Relaxed point defects in PbZr2O2 (I4/mmm)

Each is one defect in a periodic cell, named by the atoms that it adds and removes. Nearby atoms may have rearranged, and its site needn't be the most stable one. Unless it was free, the lattice is the bulk crystal's, which may come from another functional.

One O vacancy (O23Pb12Zr24), relaxed in r2SCAN:
59
Lattice="7.3826 -7.3826 0 -1.8456 -9.2282 -5.9863 -3.6913 25.839 0" pbc="T T T"
Pb 5.538 -16.573 -5.966
Pb 1.836 -9.218 -5.979
Pb -1.847 -5.575 -5.966
Pb 1.837 -5.546 -5.98
Pb -1.837 9.238 -5.98
Pb -1.836 12.91 -5.979
Zr 3.69 -11.077 -4.142
Zr -0.035 -7.377 -4.107
Zr 3.678 -7.385 -4.138
Zr 0.005 -3.686 -4.145
Zr 3.693 -3.69 -4.149
Zr -0.002 0.001 -4.132
Zr 3.689 -0.002 -4.149
Zr 0.002 3.691 -4.132
Zr -0.005 7.377 -4.145
Zr -3.678 11.076 -4.138
Zr 0.035 11.068 -4.107
Zr -3.69 14.768 -4.142
O 5.538 -11.066 -3.034
O 3.693 -9.227 -2.993
O 5.536 -7.384 -2.993
O 3.696 -5.535 -3.009
O 1.846 -3.691 -2.993
O 0.001 -1.841 -2.978
O 3.691 -1.846 -2.993
O 1.846 0 -2.993
O 0 1.846 -2.993
O 3.687 1.844 -3.009
O -1.846 3.691 -2.993
O 1.847 3.692 -2.993
O -0.001 5.532 -2.978
O 3.69 5.535 -2.993
O -1.846 7.382 -2.993
O 1.844 7.375 -3.034
O 0.013 9.241 -2.993
O -1.854 11.073 -2.952
O 0.013 12.906 -2.993
O -1.846 14.765 -2.993
O -3.705 16.624 -2.993
O -1.838 18.458 -2.952
O -3.704 20.289 -2.993
Zr 5.538 -5.539 -1.855
Zr 1.845 1.848 -1.855
Zr 1.84 9.263 -1.879
Zr 1.852 12.885 -1.879
Zr 1.847 -1.844 -1.838
Zr 5.535 -1.848 -1.838
Zr 1.848 5.55 -1.849
Zr -1.851 9.223 -1.841
Zr -1.843 12.92 -1.844
Zr -1.849 16.61 -1.844
Zr 1.843 16.598 -1.849
Zr -1.84 20.307 -1.841
Pb 0.009 7.391 -0.007
Pb 3.681 7.392 -0.007
Pb 0.038 11.075 -0.02
Pb 3.654 11.073 -0.02
Pb 0.01 14.755 -0.007
Pb 3.682 14.756 -0.007
